Relaxed point defects in Si4InS (R-3m)

Each is one defect in a periodic cell, named by the atoms that it adds and removes. Nearby atoms may have rearranged, and its site needn't be the most stable one. Unless it was free, the lattice is the bulk crystal's, which may come from another functional.

One In vacancy (In13S14Si56, charge -1), loosely relaxed in r2SCAN+rVV10:
83
Lattice="-7.7054 -6.6731 0 1.9263 -10.0096 0 -3.8527 -2.2244 20.7163" pbc="T T T"
Si -3.916 -13.366 1.192
Si -1.98 -10.051 1.172
Si -5.84 -10.016 1.185
Si -7.744 -6.701 1.212
Si -0.056 -6.707 1.201
Si -1.981 -3.372 1.194
Si -3.956 -6.737 1.266
Si -5.823 -14.487 1.992
Si -0.034 -11.152 1.951
Si -3.915 -11.136 1.953
Si -1.977 -7.843 1.957
Si -3.912 -4.488 1.96
Si -0.032 -4.476 1.954
Si -5.887 -7.858 2.134
Si -5.829 -14.485 4.347
Si -3.971 -11.112 4.297
Si -0.093 -11.131 4.291
Si -1.999 -7.871 4.297
Si -3.94 -4.496 4.297
Si -0.057 -4.518 4.297
Si -5.958 -7.883 4.568
Si -1.985 -5.643 4.946
Si -2.036 -12.241 4.955
Si -5.82 -12.268 5.144
Si -0.042 -8.921 5.133
Si -3.903 -8.927 5.174
Si -5.837 -5.596 5.162
Si -8.009 -9.076 5.298
S -1.057 -2.813 7.365
In -1.716 -12.034 7.467
In -1.659 -5.464 7.456
In -7.462 -15.513 7.735
In -5.569 -12.019 7.752
In -3.738 -8.812 7.781
In -5.708 -5.494 7.753
S -7.57 -13.186 8.803
S -3.531 -13.208 8.774
S -1.727 -9.962 8.839
S -5.676 -9.837 8.797
S -3.59 -6.452 8.767
S -7.547 -6.532 8.916
S -7.713 -15.57 11.893
S -5.774 -12.255 11.883
S -1.913 -12.246 11.905
S -7.732 -8.928 11.862
S -3.851 -8.898 11.89
S -5.767 -5.572 11.889
S -1.934 -5.559 11.916
In -5.789 -10.021 13.027
In -7.706 -6.698 13.02
In -7.702 -13.351 13.063
In -3.847 -13.362 13.056
In -9.628 -10.015 13.094
In -1.926 -10.013 13.062
In -3.859 -6.686 13.078
Si -7.739 -13.362 15.649
Si -3.886 -13.362 15.643
Si -5.808 -10.028 15.63
Si -7.736 -6.699 15.622
Si -9.663 -10.028 15.667
Si -1.958 -10.027 15.651
Si -3.895 -6.697 15.667
Si -5.805 -14.491 16.412
Si -7.723 -11.142 16.424
Si -3.878 -11.144 16.427
Si -9.653 -7.804 16.427
Si -5.819 -7.819 16.439
Si -1.953 -7.807 16.43
Si -3.884 -4.471 16.427
Si -9.681 -14.474 18.783
Si -5.824 -14.49 18.764
Si -7.745 -11.142 18.774
Si -3.892 -11.146 18.784
Si -9.673 -7.804 18.781
Si -5.842 -7.822 18.806
Si -3.902 -4.469 18.776
Si -5.813 -12.272 19.543
Si -7.747 -15.592 19.56
Si -1.952 -12.262 19.57
Si -9.669 -12.246 19.551
Si -7.769 -8.942 19.608
Si -3.891 -8.926 19.567
Si -5.818 -5.592 19.56

One In vacancy (In13S14Si56, charge -3), relaxed in r2SCAN+rVV10:
83
Lattice="-7.7054 -6.6731 0 1.9263 -10.0096 0 -3.8527 -2.2244 20.7163" pbc="T T T"
Si -3.854 -13.344 1.184
Si -5.787 -9.999 1.195
Si -1.932 -10.006 1.18
Si -7.707 -6.677 1.195
Si -3.853 -6.677 1.18
Si -0.001 -6.668 1.171
Si -1.923 -3.332 1.196
Si -5.773 -14.46 1.965
Si -3.848 -11.121 1.965
Si 0.004 -11.121 1.996
Si -5.77 -7.78 1.999
Si -1.916 -7.784 1.962
Si -3.844 -4.453 1.969
Si 0.01 -4.458 1.977
Si -5.779 -14.444 4.324
Si -3.854 -11.109 4.326
Si 0.06 -11.144 4.346
Si -7.704 -11.043 4.332
Si -5.842 -7.805 4.35
Si -1.924 -7.771 4.32
Si -3.854 -4.44 4.328
Si -5.788 -12.218 5.09
Si -1.908 -12.217 5.089
Si -3.856 -8.876 5.081
Si 0.007 -8.903 5.088
Si -5.772 -5.566 5.097
Si -1.899 -5.544 5.085
Si -7.701 -8.9 5.296
In -1.838 -12.268 7.699
In -5.788 -12.093 7.7
In -3.94 -8.919 7.681
In 0.087 -8.937 7.691
In -5.871 -5.593 7.705
In -1.916 -5.429 7.687
S -7.707 -13.327 8.781
S -3.861 -13.322 8.787
S -1.928 -9.988 8.78
S -5.859 -9.918 8.762
S -7.704 -6.741 8.78
S -3.841 -6.654 8.777
S -1.871 -3.281 8.799
S -7.71 -8.913 11.849
S -7.714 -15.59 11.859
S -5.784 -12.253 11.865
S -1.937 -12.244 11.862
S -3.857 -8.913 11.867
S -5.777 -5.582 11.854
S -1.927 -5.581 11.862
In -7.707 -13.369 13.027
In -3.855 -13.371 13.019
In -9.632 -10.021 13.009
In -5.79 -10.023 13.018
In -1.931 -10.024 13.034
In -7.706 -6.694 13.012
In -3.852 -6.688 13.029
Si -7.709 -13.355 15.616
Si -3.86 -13.359 15.608
Si -9.642 -10.017 15.604
Si -5.785 -10.016 15.612
Si -1.935 -10.017 15.623
Si -7.71 -6.681 15.608
Si -3.85 -6.679 15.617
Si -5.775 -14.472 16.404
Si -7.706 -11.13 16.395
Si -3.851 -11.141 16.4
Si -9.629 -7.798 16.4
Si -5.774 -7.793 16.4
Si -1.921 -7.795 16.409
Si -3.851 -4.458 16.402
Si -9.639 -14.454 18.765
Si -5.782 -14.458 18.76
Si -7.707 -11.12 18.751
Si -3.857 -11.129 18.751
Si -9.639 -7.787 18.756
Si -5.788 -7.779 18.755
Si -3.857 -4.448 18.759
Si -7.701 -15.574 19.547
Si -5.78 -12.234 19.545
Si -7.698 -8.899 19.54
Si -3.853 -8.907 19.538
Si -9.626 -12.23 19.558
Si -1.924 -12.237 19.551
Si -5.773 -5.563 19.56

One In vacancy (In13S14Si56, charge -2, atomic moments summing to 0.4 μB), relaxed in r2SCAN+rVV10:
83
Lattice="-7.7054 -6.6731 0 1.9263 -10.0096 0 -3.8527 -2.2244 20.7163" pbc="T T T"
Si -3.852 -13.344 1.183
Si -5.782 -10.005 1.196
Si -1.923 -10.011 1.191
Si -7.708 -6.675 1.194
Si -3.862 -6.673 1.194
Si 0.001 -6.665 1.192
Si -1.923 -3.334 1.194
Si -5.769 -14.462 1.971
Si -3.846 -11.124 1.971
Si 0.012 -11.129 1.995
Si -5.779 -7.79 1.997
Si -1.919 -7.785 1.96
Si -3.843 -4.449 1.973
Si 0.01 -4.445 1.996
Si -5.775 -14.459 4.325
Si -3.862 -11.111 4.324
Si -1.923 -7.776 4.308
Si -3.846 -4.436 4.327
Si -7.703 -11.121 4.363
Si -0.009 -11.11 4.361
Si -5.77 -7.77 4.363
Si -5.765 -12.248 5.116
Si -1.939 -12.226 5.115
Si -7.697 -8.891 5.101
Si -3.824 -8.89 5.105
Si 0.001 -8.879 5.112
Si -1.924 -5.571 5.111
Si -5.758 -5.542 5.121
In -1.852 -12.266 7.719
In -5.78 -12.121 7.72
In -3.928 -8.918 7.702
In 0.074 -8.93 7.713
In -5.869 -5.586 7.728
In -1.921 -5.451 7.712
S -5.95 -9.882 8.612
S -7.711 -6.822 8.679
S -1.775 -3.228 8.653
S -7.704 -13.331 8.807
S -3.856 -13.325 8.826
S -1.932 -9.993 8.804
S -3.849 -6.653 8.802
S -7.71 -8.913 11.838
S -7.708 -15.585 11.86
S -5.782 -12.242 11.862
S -1.928 -12.247 11.859
S -3.862 -8.913 11.861
S -5.785 -5.57 11.86
S -1.932 -5.575 11.863
In -7.706 -13.36 13.021
In -3.854 -13.356 13.022
In -9.625 -10.018 13.014
In -5.793 -10.017 13.021
In -1.931 -10.023 13.022
In -7.706 -6.699 13.012
In -3.859 -6.688 13.022
Si -7.712 -13.35 15.616
Si -3.858 -13.35 15.617
Si -9.636 -10.015 15.613
Si -5.785 -10.014 15.618
Si -1.933 -10.013 15.618
Si -7.712 -6.68 15.611
Si -3.861 -6.679 15.617
Si -5.776 -14.469 16.4
Si -7.703 -11.131 16.406
Si -3.85 -11.13 16.408
Si -9.63 -7.795 16.403
Si -5.78 -7.794 16.408
Si -1.925 -7.792 16.405
Si -3.849 -4.458 16.402
Si -9.637 -14.454 18.762
Si -5.782 -14.458 18.758
Si -7.708 -11.124 18.763
Si -3.856 -11.119 18.765
Si -9.638 -7.786 18.759
Si -5.788 -7.784 18.766
Si -3.857 -4.448 18.758
Si -7.701 -15.574 19.546
Si -9.63 -12.233 19.555
Si -5.771 -12.24 19.552
Si -1.923 -12.24 19.554
Si -7.707 -8.903 19.554
Si -3.848 -8.895 19.554
Si -5.773 -5.562 19.554

One Si vacancy (In14S14Si55, charge +2), loosely relaxed in r2SCAN+rVV10:
83
Lattice="-7.7054 -6.6731 0 1.9263 -10.0096 0 -3.8527 -2.2244 20.7163" pbc="T T T"
Si -3.846 -6.775 1.102
Si -1.719 -3.23 1.066
Si -5.666 -10.058 1.157
Si -1.93 -10.023 1.151
Si -7.672 -6.712 1.179
Si 0.085 -6.698 1.179
Si -3.501 -13.6 1.531
Si -5.707 -14.514 2.026
Si -3.769 -11.194 2.01
Si -0.017 -11.103 1.982
Si -5.751 -7.801 1.981
Si -1.894 -7.76 1.953
Si 0.06 -4.447 1.952
Si -4.103 -4.305 4.012
Si -0.075 -11.074 4.332
Si -3.934 -11.049 4.343
Si -5.841 -7.736 4.331
Si -2.016 -7.736 4.287
Si -0.076 -4.385 4.285
Si -5.887 -14.427 4.353
Si -2.104 -5.447 4.844
Si -2.017 -12.2 5.039
Si -5.855 -5.496 5.038
Si -5.861 -12.188 5.084
Si -7.765 -8.848 5.082
Si -3.917 -8.835 5.104
Si -0.103 -8.849 5.102
In -2.059 -5.466 7.483
In -1.997 -12.208 7.649
In -5.825 -5.502 7.644
In -5.861 -12.167 7.668
In -3.908 -8.85 7.695
In -0.084 -8.851 7.682
In -7.755 -8.846 7.673
S -7.856 -13.251 8.721
S -3.928 -13.301 8.811
S -1.99 -9.999 8.833
S -7.753 -6.606 8.802
S -3.889 -6.593 8.786
S -1.991 -3.31 8.777
S -5.837 -9.955 8.851
S -7.696 -15.59 11.88
S -5.774 -12.274 11.881
S -1.928 -12.262 11.904
S -7.716 -8.922 11.893
S -3.843 -8.908 11.88
S -5.755 -5.594 11.91
S -1.921 -5.577 11.901
In -5.769 -10.04 13.025
In -1.919 -10.026 13.045
In -7.695 -6.696 13.047
In -7.699 -13.371 13.052
In -3.852 -13.378 13.066
In -9.633 -10.032 13.067
In -3.825 -6.705 13.083
Si -5.751 -10.037 15.618
Si -1.903 -10.028 15.638
Si -7.677 -6.698 15.644
Si -7.684 -13.369 15.653
Si -3.839 -13.378 15.66
Si -9.619 -10.026 15.671
Si -3.795 -6.716 15.681
Si -5.763 -14.491 16.42
Si -7.673 -11.135 16.397
Si -3.819 -11.148 16.406
Si -9.606 -7.796 16.413
Si -5.735 -7.822 16.395
Si -3.833 -4.491 16.416
Si -9.557 -14.508 16.475
Si -5.714 -7.832 18.743
Si -5.763 -14.485 18.784
Si -7.664 -11.153 18.761
Si -3.815 -11.144 18.757
Si -9.606 -7.796 18.779
Si -3.799 -4.476 18.784
Si -9.522 -14.526 18.864
Si -9.572 -12.269 19.544
Si -5.734 -12.251 19.532
Si -1.893 -12.264 19.548
Si -7.666 -8.899 19.495
Si -5.762 -5.608 19.483
Si -3.781 -8.932 19.559
Si -7.561 -15.659 19.746

One Si vacancy (In14S14Si55, charge -2), loosely relaxed in r2SCAN+rVV10:
83
Lattice="-7.7054 -6.6731 0 1.9263 -10.0096 0 -3.8527 -2.2244 20.7163" pbc="T T T"
Si -3.858 -13.337 1.212
Si -1.904 -10.028 1.243
Si -3.894 -6.676 1.25
Si 0.005 -6.628 1.247
Si -1.904 -3.317 1.249
Si -5.806 -9.985 1.252
Si -7.713 -6.693 1.254
Si -1.922 -7.781 1.935
Si -5.773 -14.47 1.985
Si -3.865 -11.109 1.98
Si -3.833 -4.433 1.98
Si 0.023 -11.133 2.113
Si -5.799 -7.791 2.123
Si 0.009 -4.417 2.122
Si -5.738 -14.505 4.329
Si -3.93 -11.1 4.321
Si -1.925 -7.772 4.255
Si -3.816 -4.368 4.321
Si -7.711 -11.097 4.507
Si 0.001 -11.103 4.492
Si -5.771 -7.773 4.507
Si -1.939 -5.598 5.047
Si -5.792 -12.311 5.067
Si -1.993 -12.154 5.058
Si -3.788 -8.875 5.059
Si -0.022 -8.843 5.053
Si -5.677 -5.522 5.068
In -7.703 -8.874 6.089
In -5.764 -12.209 7.64
In -1.93 -12.222 7.626
In -3.839 -8.869 7.633
In -0.006 -8.874 7.627
In -1.914 -5.55 7.621
In -5.775 -5.527 7.637
S -7.7 -6.956 8.248
S -1.657 -3.16 8.237
S -6.017 -9.837 8.28
S -7.69 -13.335 8.85
S -1.932 -10.003 8.846
S -3.835 -6.635 8.849
S -3.842 -13.325 8.877
S -7.7 -15.595 11.913
S -1.917 -12.259 11.908
S -5.784 -12.234 11.912
S -7.71 -8.92 11.885
S -3.874 -8.926 11.905
S -5.803 -5.584 11.911
S -1.938 -5.573 11.914
In -7.707 -13.362 13.074
In -3.856 -13.361 13.073
In -9.62 -10.023 13.09
In -5.798 -10.018 13.101
In -1.933 -10.029 13.072
In -7.711 -6.715 13.092
In -3.868 -6.697 13.072
Si -7.713 -13.352 15.666
Si -3.861 -13.349 15.665
Si -9.636 -10.021 15.675
Si -5.79 -10.021 15.693
Si -1.939 -10.017 15.666
Si -7.715 -6.689 15.68
Si -3.87 -6.687 15.665
Si -5.777 -14.472 16.448
Si -1.928 -7.793 16.447
Si -3.855 -4.464 16.44
Si -7.707 -11.139 16.473
Si -3.85 -11.133 16.469
Si -9.64 -7.8 16.456
Si -5.783 -7.8 16.474
Si -5.779 -14.464 18.802
Si -9.638 -14.448 18.802
Si -7.712 -11.129 18.831
Si -3.855 -11.119 18.831
Si -9.651 -7.79 18.809
Si -5.791 -7.786 18.834
Si -3.862 -4.451 18.792
Si -7.704 -15.572 19.58
Si -5.768 -12.252 19.605
Si -1.926 -12.254 19.611
Si -9.644 -12.23 19.609
Si -7.723 -8.903 19.609
Si -3.842 -8.886 19.607
Si -5.767 -5.558 19.606

One Si vacancy (In14S14Si55, charge -4), loosely relaxed in r2SCAN+rVV10:
83
Lattice="-7.7054 -6.6731 0 1.9263 -10.0096 0 -3.8527 -2.2244 20.7163" pbc="T T T"
Si -3.92 -13.328 1.223
Si -1.832 -10.028 1.223
Si -5.818 -9.702 1.234
Si 0.044 -6.729 1.224
Si -1.914 -3.299 1.215
Si -4.164 -6.796 1.283
Si -6.774 -7.224 1.543
Si 0.316 -11.002 1.824
Si -5.74 -14.728 1.867
Si -3.89 -11.052 1.87
Si -2.008 -7.747 1.866
Si -3.868 -4.477 1.882
Si 0.07 -4.453 1.874
Si -5.85 -7.684 3.921
Si -5.785 -14.418 4.203
Si -7.715 -11.059 4.227
Si -3.878 -11.052 4.223
Si 0.009 -11.078 4.18
Si -1.956 -7.75 4.222
Si -3.891 -4.402 4.234
Si -3.952 -8.795 4.91
Si -5.79 -12.197 4.991
Si -1.928 -12.171 4.97
Si -0.003 -8.861 4.982
Si -7.666 -8.816 4.959
Si -5.799 -5.566 4.975
Si -1.936 -5.515 4.982
In -7.707 -8.862 7.537
In -3.879 -8.853 7.502
In -5.78 -12.186 7.569
In -1.938 -12.189 7.551
In -0.011 -8.862 7.558
In -5.783 -5.52 7.551
In -1.94 -5.519 7.561
S -7.712 -13.305 8.768
S -3.857 -13.299 8.78
S -5.781 -9.959 8.773
S -1.946 -9.966 8.755
S -7.713 -6.637 8.763
S -3.857 -6.644 8.763
S -1.942 -3.295 8.765
S -7.699 -15.606 11.93
S -5.775 -12.261 11.935
S -1.924 -12.271 11.927
S -7.705 -8.927 11.925
S -3.848 -8.936 11.919
S -5.772 -5.593 11.927
S -1.92 -5.593 11.933
In -7.698 -13.382 13.122
In -3.849 -13.381 13.126
In -9.625 -10.039 13.123
In -5.772 -10.033 13.129
In -1.924 -10.046 13.12
In -7.696 -6.707 13.126
In -3.848 -6.715 13.12
Si -7.703 -13.376 15.699
Si -3.85 -13.372 15.706
Si -9.634 -10.038 15.701
Si -5.765 -10.048 15.71
Si -1.922 -10.044 15.699
Si -7.702 -6.713 15.707
Si -3.852 -6.701 15.7
Si -5.769 -14.496 16.479
Si -7.693 -11.153 16.478
Si -3.824 -11.161 16.518
Si -9.627 -7.821 16.498
Si -5.766 -7.826 16.489
Si -1.918 -7.821 16.474
Si -3.846 -4.481 16.486
Si -9.621 -14.472 18.824
Si -5.769 -14.486 18.83
Si -7.702 -11.139 18.83
Si -5.785 -7.831 18.842
Si -3.834 -4.433 18.833
Si -3.758 -11.2 18.878
Si -9.671 -7.851 18.85
Si -7.696 -15.617 19.587
Si -9.624 -12.252 19.619
Si -5.746 -12.249 19.587
Si -7.714 -8.925 19.643
Si -3.827 -8.948 19.587
Si -5.742 -5.592 19.583
Si -3.792 -2.303 19.86

One Si vacancy (In14S14Si55, charge -1, atomic moments summing to 0.4 μB), loosely relaxed in r2SCAN+rVV10:
83
Lattice="-7.7054 -6.6731 0 1.9263 -10.0096 0 -3.8527 -2.2244 20.7163" pbc="T T T"
Si -3.856 -13.34 1.207
Si -5.792 -9.992 1.22
Si -1.898 -10.029 1.244
Si -7.717 -6.696 1.249
Si -3.889 -6.681 1.24
Si 0.008 -6.641 1.232
Si -1.914 -3.318 1.236
Si -1.921 -7.779 1.936
Si -5.772 -14.469 1.981
Si -3.859 -11.112 1.973
Si -3.839 -4.443 1.975
Si 0.026 -11.141 2.116
Si -5.803 -7.805 2.095
Si 0.012 -4.413 2.07
Si -5.764 -14.51 4.322
Si -3.901 -11.097 4.312
Si -1.898 -7.743 4.253
Si -3.84 -4.41 4.314
Si -7.673 -11.112 4.444
Si 0.004 -11.15 4.499
Si -5.764 -7.831 4.474
Si -5.767 -12.29 5.098
Si -2.005 -12.191 5.075
Si -3.771 -8.865 5.083
Si -0.033 -8.865 5.076
Si -5.729 -5.557 5.085
Si -1.931 -5.556 5.081
In -7.75 -8.828 6.247
In -1.943 -12.227 7.641
In -0.024 -8.879 7.648
In -5.76 -12.212 7.672
In -3.838 -8.87 7.657
In -1.904 -5.559 7.653
In -5.763 -5.525 7.653
S -6.02 -9.835 8.3
S -7.7 -6.957 8.261
S -1.653 -3.159 8.255
S -7.684 -13.345 8.862
S -3.841 -13.337 8.892
S -1.939 -10.016 8.858
S -3.831 -6.633 8.856
S -7.699 -15.588 11.906
S -1.919 -12.255 11.903
S -5.782 -12.229 11.904
S -7.712 -8.91 11.886
S -3.873 -8.916 11.901
S -5.806 -5.579 11.905
S -1.938 -5.565 11.909
In -7.707 -13.355 13.068
In -3.857 -13.357 13.069
In -9.622 -10.017 13.088
In -5.798 -10.012 13.093
In -1.932 -10.024 13.065
In -7.714 -6.705 13.092
In -3.869 -6.688 13.069
Si -7.712 -13.347 15.66
Si -3.862 -13.343 15.663
Si -9.635 -10.015 15.674
Si -5.787 -10.012 15.685
Si -1.94 -10.013 15.66
Si -7.717 -6.682 15.68
Si -3.869 -6.68 15.664
Si -5.778 -14.465 16.443
Si -1.927 -7.789 16.436
Si -3.855 -4.456 16.434
Si -7.703 -11.133 16.461
Si -3.85 -11.127 16.463
Si -9.642 -7.794 16.451
Si -5.783 -7.793 16.468
Si -5.781 -14.459 18.799
Si -9.636 -14.447 18.79
Si -7.707 -11.127 18.819
Si -3.855 -11.116 18.825
Si -9.651 -7.787 18.805
Si -5.794 -7.783 18.828
Si -3.863 -4.447 18.786
Si -7.705 -15.571 19.574
Si -1.928 -12.25 19.605
Si -9.64 -12.229 19.584
Si -5.765 -12.248 19.603
Si -7.725 -8.905 19.599
Si -3.842 -8.88 19.593
Si -5.77 -5.556 19.596

One Si vacancy (In14S14Si55, charge -3, atomic moments summing to 0.4 μB), loosely relaxed in r2SCAN+rVV10:
83
Lattice="-7.7054 -6.6731 0 1.9263 -10.0096 0 -3.8527 -2.2244 20.7163" pbc="T T T"
Si -3.888 -13.335 1.214
Si -1.86 -10.017 1.214
Si -5.834 -9.711 1.18
Si 0.073 -6.743 1.219
Si -1.916 -3.317 1.216
Si -4.111 -6.829 1.278
Si -6.847 -7.198 1.535
Si -5.701 -14.698 1.931
Si -3.907 -11.03 1.88
Si 0.229 -11.017 1.861
Si -1.972 -7.746 1.886
Si -3.865 -4.501 1.895
Si 0.066 -4.439 1.892
Si -5.863 -7.649 3.955
Si -0.005 -11.078 4.213
Si -7.714 -11.047 4.245
Si -3.88 -11.04 4.232
Si -1.949 -7.744 4.24
Si -3.885 -4.398 4.248
Si -5.779 -14.416 4.264
Si -3.955 -8.781 4.92
Si -5.787 -12.182 5.008
Si -1.939 -12.171 4.993
Si -0.006 -8.862 5.02
Si -7.67 -8.803 4.978
Si -5.787 -5.55 5.028
Si -1.93 -5.509 5.001
In -3.873 -8.843 7.518
In -5.776 -12.181 7.59
In -1.942 -12.18 7.576
In -7.705 -8.855 7.557
In -0.009 -8.856 7.6
In -5.776 -5.508 7.6
In -1.935 -5.505 7.585
S -7.707 -13.292 8.787
S -3.857 -13.284 8.809
S -5.775 -9.954 8.78
S -1.947 -9.958 8.777
S -7.706 -6.635 8.789
S -3.844 -6.639 8.784
S -1.941 -3.283 8.782
S -7.703 -15.609 11.916
S -5.783 -12.262 11.914
S -1.926 -12.269 11.912
S -7.702 -8.93 11.913
S -3.848 -8.936 11.905
S -5.774 -5.591 11.912
S -1.923 -5.596 11.914
In -7.701 -13.384 13.101
In -3.854 -13.375 13.1
In -9.627 -10.042 13.097
In -5.771 -10.038 13.109
In -1.927 -10.046 13.106
In -7.696 -6.708 13.106
In -3.85 -6.714 13.098
Si -7.705 -13.383 15.681
Si -3.855 -13.376 15.679
Si -5.762 -10.052 15.692
Si -1.924 -10.055 15.688
Si -9.633 -10.043 15.677
Si -7.703 -6.717 15.689
Si -3.854 -6.712 15.679
Si -3.849 -4.489 16.45
Si -5.769 -14.502 16.463
Si -7.692 -11.159 16.454
Si -3.828 -11.171 16.505
Si -9.622 -7.829 16.48
Si -5.766 -7.831 16.474
Si -1.918 -7.828 16.459
Si -9.62 -14.492 18.813
Si -5.771 -14.492 18.817
Si -7.7 -11.142 18.804
Si -9.651 -7.86 18.834
Si -5.778 -7.834 18.831
Si -3.842 -4.452 18.793
Si -3.765 -11.204 18.869
Si -7.691 -15.627 19.58
Si -9.626 -12.259 19.57
Si -5.751 -12.257 19.579
Si -3.826 -8.954 19.586
Si -7.7 -8.936 19.638
Si -5.746 -5.598 19.58
Si -3.779 -2.325 19.81

One S vacancy (In14S13Si56, charge -2), relaxed in r2SCAN+rVV10:
83
Lattice="-7.7054 -6.6731 0 1.9263 -10.0096 0 -3.8527 -2.2244 20.7163" pbc="T T T"
Si -3.865 -13.345 1.177
Si -5.794 -10.008 1.169
Si -1.941 -10.006 1.186
Si -7.721 -6.675 1.181
Si -3.873 -6.671 1.166
Si -0.012 -6.676 1.158
Si -1.943 -3.339 1.189
Si -5.789 -14.456 1.947
Si -0.001 -4.463 1.944
Si -3.862 -11.122 1.962
Si -0.004 -11.127 1.974
Si -5.782 -7.79 1.951
Si -1.935 -7.776 1.958
Si -3.866 -4.458 1.979
Si -5.81 -14.456 4.292
Si -7.72 -11.105 4.295
Si -3.873 -11.1 4.325
Si -0.007 -11.105 4.32
Si -5.805 -7.763 4.3
Si -1.939 -7.765 4.311
Si -3.905 -4.45 4.348
Si -5.795 -12.233 5.085
Si -1.935 -12.221 5.086
Si -7.706 -8.902 5.093
Si -3.862 -8.872 5.094
Si -0.023 -8.884 5.094
Si -5.833 -5.564 5.139
Si -1.934 -5.536 5.082
In -7.347 -15.464 7.737
In -5.757 -12.221 7.685
In -1.921 -12.206 7.679
In -3.756 -8.798 7.699
In -7.419 -8.585 7.71
In -6.278 -5.82 7.723
In -1.933 -5.403 7.669
S -3.925 -6.522 8.749
S -3.848 -13.431 8.78
S -1.763 -9.941 8.764
S -1.774 -3.131 8.759
S -7.753 -13.176 8.875
S -5.634 -10.026 8.865
S -7.696 -15.618 11.861
S -5.785 -12.271 11.866
S -1.942 -12.278 11.86
S -7.717 -8.923 11.87
S -3.855 -8.935 11.862
S -5.813 -5.624 11.857
S -1.941 -5.593 11.86
In -7.715 -13.383 13.03
In -3.865 -13.403 13.029
In -1.926 -10.052 13.032
In -9.645 -10.046 13.043
In -5.785 -10.046 13.035
In -3.863 -6.712 13.031
In -7.719 -6.718 13.078
Si -7.719 -13.372 15.62
Si -3.863 -13.375 15.617
Si -9.647 -10.036 15.628
Si -5.789 -10.035 15.623
Si -1.939 -10.037 15.618
Si -3.866 -6.699 15.619
Si -7.721 -6.698 15.652
Si -5.782 -14.479 16.41
Si -3.856 -11.154 16.397
Si -7.706 -11.15 16.404
Si -9.644 -7.816 16.411
Si -5.781 -7.814 16.405
Si -1.933 -7.816 16.398
Si -3.86 -4.479 16.404
Si -3.865 -11.139 18.75
Si -9.646 -14.472 18.755
Si -5.794 -14.467 18.763
Si -7.712 -11.133 18.758
Si -9.645 -7.797 18.765
Si -5.795 -7.796 18.751
Si -3.869 -4.464 18.762
Si -7.708 -15.582 19.541
Si -1.931 -12.251 19.545
Si -9.632 -12.249 19.538
Si -5.784 -12.245 19.546
Si -7.71 -8.907 19.531
Si -3.861 -8.917 19.524
Si -5.79 -5.579 19.547

One S vacancy (In14S13Si56, charge -1, atomic moments summing to 0.5 μB), relaxed in r2SCAN+rVV10:
83
Lattice="-7.7054 -6.6731 0 1.9263 -10.0096 0 -3.8527 -2.2244 20.7163" pbc="T T T"
Si -3.864 -13.344 1.178
Si -5.79 -10.009 1.172
Si -1.936 -10.005 1.186
Si -7.719 -6.675 1.183
Si -3.865 -6.67 1.171
Si -0.012 -6.673 1.171
Si -1.943 -3.34 1.189
Si -5.784 -14.457 1.953
Si -3.856 -11.121 1.963
Si -0.004 -11.127 1.973
Si -5.776 -7.789 1.951
Si -1.931 -7.78 1.964
Si -3.865 -4.456 1.979
Si 0 -4.453 1.956
Si -5.797 -14.453 4.3
Si -7.714 -11.096 4.312
Si -3.865 -11.102 4.323
Si -0.005 -11.101 4.325
Si -5.796 -7.765 4.3
Si -1.932 -7.767 4.323
Si -3.89 -4.449 4.345
Si -5.787 -12.228 5.083
Si -1.931 -12.225 5.087
Si -7.701 -8.883 5.102
Si -3.856 -8.875 5.094
Si -0.007 -8.881 5.109
Si -5.815 -5.564 5.129
Si -1.925 -5.538 5.088
In -7.405 -15.555 7.748
In -5.776 -12.203 7.678
In -1.931 -12.247 7.679
In -3.762 -8.82 7.696
In -7.487 -8.577 7.716
In -6.181 -5.816 7.727
In -1.917 -5.437 7.676
S -3.886 -13.449 8.769
S -5.68 -9.993 8.847
S -1.806 -9.991 8.785
S -3.903 -6.554 8.773
S -1.784 -3.157 8.773
S -7.731 -13.252 8.851
S -7.695 -15.607 11.858
S -5.787 -12.258 11.862
S -1.941 -12.269 11.856
S -7.714 -8.911 11.866
S -3.854 -8.925 11.859
S -5.81 -5.605 11.857
S -1.939 -5.582 11.859
In -7.714 -13.374 13.022
In -3.866 -13.384 13.024
In -9.641 -10.035 13.032
In -5.783 -10.034 13.028
In -1.926 -10.043 13.023
In -3.864 -6.701 13.024
In -7.715 -6.705 13.068
Si -7.721 -13.368 15.615
Si -3.867 -13.368 15.615
Si -9.647 -10.029 15.622
Si -5.793 -10.029 15.618
Si -1.941 -10.031 15.614
Si -7.722 -6.692 15.644
Si -3.869 -6.692 15.616
Si -5.786 -14.476 16.406
Si -7.711 -11.147 16.398
Si -3.858 -11.147 16.396
Si -9.644 -7.811 16.407
Si -5.783 -7.81 16.404
Si -1.934 -7.81 16.395
Si -3.861 -4.473 16.402
Si -9.646 -14.471 18.752
Si -5.793 -14.462 18.76
Si -7.718 -11.131 18.754
Si -3.866 -11.133 18.753
Si -9.649 -7.796 18.761
Si -5.793 -7.792 18.755
Si -3.869 -4.461 18.76
Si -7.709 -15.582 19.541
Si -9.635 -12.25 19.537
Si -5.785 -12.242 19.547
Si -1.935 -12.249 19.546
Si -7.71 -8.907 19.534
Si -3.86 -8.911 19.534
Si -5.789 -5.574 19.548
